Relaxed crystal structures

BaLa3Cr3TiO12 (Pmmm), relaxed in r2SCAN+U:
{"group": "Pmmm", "cell": {"a": 3.905, "b": 5.549, "c": 11.009}, "sites": [["Ba", "1a", 0, 0, 0], ["La", "1c", 0, 0, 0.5], ["La", "2r", 0, 0.5, 0.2565], ["Cr", "1h", 0.5, 0.5, 0.5], ["Cr", "2s", 0.5, 0, 0.2521], ["Ti", "1f", 0.5, 0.5, 0], ["O", "1e", 0, 0.5, 0], ["O", "1g", 0, 0.5, 0.5], ["O", "2q", 0, 0, 0.2608], ["O", "4v", 0.5, 0.2508, 0.376], ["O", "4v", 0.5, 0.2628, 0.1303]]}

Cr2TiO5 (Cc), relaxed in r2SCAN+U:
{"group": "Cc", "cell": {"a": 9.988, "b": 5.007, "c": 7.035, "beta": 111.7}, "sites": [["Cr", "4a", 0, -0.0024, 0], ["Cr", "4a", 0.1197, 0.5001, 0.2148], ["Ti", "4a", 0.8618, 0.5075, 0.7778], ["O", "4a", -0.0015, 0.8021, 0.2512], ["O", "4a", 0.9192, 0.3457, 0.0551], ["O", "4a", 0.0825, 0.6639, 0.947], ["O", "4a", 0.1906, 0.1564, 0.1567], ["O", "4a", 0.8104, 0.8377, 0.8432]]}

CrTi2O6 (P42/mnm), relaxed in r2SCAN+U:
{"group": "P4_2/mnm", "cell": {"a": 4.532, "c": 8.869}, "sites": [["Cr", "2a", 0, 0, 0], ["Ti", "4e", 0, 0, 0.3311], ["O", "4f", 0.297, 0.297, 0], ["O", "8j", 0.3047, 0.3047, 0.3358]]}

Ba2CrO4 (Cmce), relaxed in r2SCAN+U:
{"group": "Cmce", "cell": {"a": 13.191, "b": 5.607, "c": 5.607}, "sites": [["Cr", "4a", 0, 0, 0], ["Ba", "8d", 0.3578, 0, 0], ["O", "8d", 0.1449, 0, 0], ["O", "8f", 0, 0.2436, 0.2437]]}
